Relaxed structures: P63/mmc MoSe2(0001) on R-3m Ca2AsI(0001)

7 cells of MoSe2(0001) on 4 of Ca2AsI(0001), with [41-50] along [1-210]; the film is strained by −0.1% and −0.1% in the plane and +0.4% along its normal. The learned potential PET-MAD placed the film on the substrate, for up to three pairs of terminations. DFT then relaxed up to 6 Å on each side of the interface, with the rest of the substrate held and the rest of the film rigid, and the same atoms of each slab alone.

The interface (12 As, 24 Ca, 12 I, 28 Mo and 56 Se atoms), relaxed in r2SCAN+rVV10:
132
Lattice="-8.7439 0 0 4.372 -7.5725 0 0 0 64" pbc="T T F"
I 2.058 -6.387 7.763
I -0.128 -2.601 7.763
Ca 2.035 -3.876 9.776
Ca -0.151 -0.089 9.776
Ca 0.115 -7.511 9.968
Ca -2.071 -3.725 9.968
As -4.374 -5.052 11.196
As -6.56 -1.265 11.196
As -0.004 -5.055 11.455
As -2.19 -1.269 11.455
Ca -2.244 -6.346 12.721
Ca -4.43 -2.56 12.721
Ca 2.237 -6.284 12.803
Ca 0.051 -2.498 12.803
I -2.186 -3.786 15.012
I 2.186 -3.786 15.012
I -4.372 0 15.012
I 0 0 15.012
Ca -4.372 -5.048 17.271
Ca 0 -5.048 17.271
Ca -6.558 -1.262 17.271
Ca -2.186 -1.262 17.271
As -2.186 -6.31 18.714
As 2.186 -6.31 18.714
As -4.372 -2.524 18.714
As 0 -2.524 18.714
Ca -2.186 -3.786 20.157
Ca 2.186 -3.786 20.157
Ca -4.372 0 20.157
Ca 0 0 20.157
I -4.372 -5.048 22.416
I 0 -5.048 22.416
I -6.558 -1.262 22.416
I -2.186 -1.262 22.416
Ca 2.142 -6.339 24.637
Ca -0.042 -2.552 24.634
Ca -2.125 -6.279 24.716
Ca -4.312 -2.491 24.716
As -4.357 -7.57 25.98
As -6.543 -3.783 25.98
As -2.177 -3.785 26.238
As -4.367 -0.002 26.246
Ca -4.469 -5.112 27.444
Ca -6.665 -1.331 27.453
Ca 0.156 -4.966 27.644
Ca -2.032 -1.178 27.643
I 2.361 -6.223 29.651
I 0.139 -2.454 29.655
Se 1.006 -6.609 33.165
Se -4.604 -5.523 33.158
Se -1.484 -4.444 33.152
Se 1.643 -3.365 33.156
Se -3.984 -2.279 33.152
Se -0.866 -1.188 33.155
Se -6.482 -0.116 33.151
Mo 2.884 -6.963 34.815
Mo -2.734 -5.885 34.814
Mo 0.388 -4.802 34.813
Mo -5.232 -3.722 34.815
Mo -2.11 -2.637 34.809
Mo -7.734 -1.558 34.807
Mo -4.612 -0.478 34.816
Se 1.011 -6.605 36.474
Se -4.606 -5.524 36.473
Se -1.485 -4.44 36.469
Se 1.638 -3.359 36.471
Se -3.98 -2.28 36.47
Se -0.86 -1.197 36.469
Se -6.485 -0.119 36.47
Se 2.888 -6.964 39.684
Se -2.733 -5.882 39.684
Se 0.389 -4.8 39.684
Se -5.232 -3.718 39.684
Se -2.109 -2.636 39.684
Se -7.73 -1.555 39.684
Se -4.607 -0.473 39.684
Mo 1.014 -6.603 41.345
Mo -4.607 -5.521 41.345
Mo -1.484 -4.439 41.345
Mo 1.639 -3.357 41.345
Mo -3.982 -2.276 41.345
Mo -0.859 -1.194 41.345
Mo -6.48 -0.112 41.345
Se 2.888 -6.964 43.007
Se -2.733 -5.882 43.007
Se 0.39 -4.801 43.007
Se -5.231 -3.719 43.007
Se -2.109 -2.637 43.007
Se -7.73 -1.555 43.007
Se -4.607 -0.473 43.007
Se 1.016 -6.607 46.272
Se -4.606 -5.525 46.272
Se -1.483 -4.444 46.272
Se 1.64 -3.362 46.272
Se -3.981 -2.28 46.272
Se -0.858 -1.198 46.272
Se -6.479 -0.117 46.272
Mo 2.889 -6.968 47.932
Mo -2.732 -5.886 47.932
Mo 0.391 -4.805 47.932
Mo -5.231 -3.723 47.932
Mo -2.108 -2.641 47.932
Mo -7.729 -1.559 47.932
Mo -4.606 -0.478 47.932
Se 1.016 -6.606 49.592
Se -4.605 -5.525 49.592
Se -1.482 -4.443 49.592
Se 1.641 -3.361 49.592
Se -3.981 -2.279 49.592
Se -0.858 -1.198 49.592
Se -6.479 -0.116 49.592
Se 2.883 -6.965 52.878
Se -2.738 -5.883 52.878
Se 0.384 -4.802 52.878
Se -5.237 -3.72 52.878
Se -2.114 -2.638 52.878
Se -7.735 -1.556 52.878
Se -4.612 -0.475 52.878
Mo 1.009 -6.604 54.529
Mo -4.612 -5.522 54.529
Mo -1.489 -4.44 54.529
Mo 1.634 -3.358 54.529
Mo -3.987 -2.277 54.529
Mo -0.864 -1.195 54.529
Mo -6.485 -0.113 54.529
Se 2.884 -6.963 56.186
Se -2.737 -5.882 56.186
Se 0.385 -4.8 56.186
Se -5.236 -3.718 56.186
Se -2.113 -2.636 56.186
Se -7.734 -1.555 56.186
Se -4.611 -0.473 56.186

The strained slab of P63/mmc MoSe2(0001) alone (28 Mo and 56 Se atoms), relaxed in r2SCAN+rVV10:
84
Lattice="-8.7439 0 0 4.372 -7.5725 0 0 0 38.4" pbc="T T F"
Se 1.027 -6.625 7.668
Se -4.594 -5.543 7.668
Se -1.471 -4.461 7.668
Se 1.652 -3.38 7.668
Se -3.969 -2.298 7.668
Se -0.847 -1.216 7.668
Se -6.468 -0.134 7.668
Mo 2.9 -6.985 9.324
Mo -2.721 -5.903 9.324
Mo 0.402 -4.822 9.324
Mo -5.22 -3.74 9.324
Mo -2.097 -2.658 9.324
Mo -7.718 -1.576 9.324
Mo -4.595 -0.495 9.324
Se 1.027 -6.625 10.983
Se -4.594 -5.543 10.983
Se -1.471 -4.462 10.983
Se 1.652 -3.38 10.983
Se -3.969 -2.298 10.983
Se -0.846 -1.216 10.983
Se -6.468 -0.134 10.983
Se 2.903 -6.988 14.243
Se -2.718 -5.906 14.243
Se 0.405 -4.825 14.243
Se -5.217 -3.743 14.243
Se -2.094 -2.661 14.243
Se -7.715 -1.579 14.243
Se -4.592 -0.498 14.243
Mo 1.03 -6.627 15.904
Mo -4.592 -5.545 15.904
Mo -1.469 -4.464 15.904
Mo 1.654 -3.382 15.904
Mo -3.967 -2.3 15.904
Mo -0.844 -1.218 15.904
Mo -6.465 -0.137 15.904
Se 2.903 -6.989 17.566
Se -2.718 -5.907 17.566
Se 0.405 -4.825 17.566
Se -5.216 -3.743 17.566
Se -2.093 -2.662 17.566
Se -7.715 -1.58 17.566
Se -4.592 -0.498 17.566
Se 1.031 -6.632 20.83
Se -4.59 -5.55 20.83
Se -1.468 -4.468 20.83
Se 1.655 -3.387 20.83
Se -3.966 -2.305 20.83
Se -0.843 -1.223 20.83
Se -6.464 -0.141 20.83
Mo 2.904 -6.993 22.49
Mo -2.717 -5.911 22.49
Mo 0.406 -4.829 22.49
Mo -5.215 -3.748 22.49
Mo -2.093 -2.666 22.49
Mo -7.714 -1.584 22.49
Mo -4.591 -0.502 22.49
Se 1.031 -6.631 24.151
Se -4.59 -5.549 24.151
Se -1.467 -4.467 24.151
Se 1.656 -3.386 24.151
Se -3.965 -2.304 24.151
Se -0.843 -1.222 24.151
Se -6.464 -0.14 24.151
Se 2.898 -6.99 27.437
Se -2.723 -5.908 27.437
Se 0.4 -4.826 27.437
Se -5.222 -3.745 27.437
Se -2.099 -2.663 27.437
Se -7.72 -1.581 27.437
Se -4.597 -0.499 27.437
Mo 1.025 -6.628 29.088
Mo -4.597 -5.547 29.088
Mo -1.474 -4.465 29.088
Mo 1.649 -3.383 29.088
Mo -3.972 -2.301 29.088
Mo -0.849 -1.219 29.088
Mo -6.47 -0.138 29.088
Se 2.899 -6.988 30.745
Se -2.722 -5.906 30.745
Se 0.4 -4.825 30.745
Se -5.221 -3.743 30.745
Se -2.098 -2.661 30.745
Se -7.719 -1.579 30.745
Se -4.596 -0.498 30.745
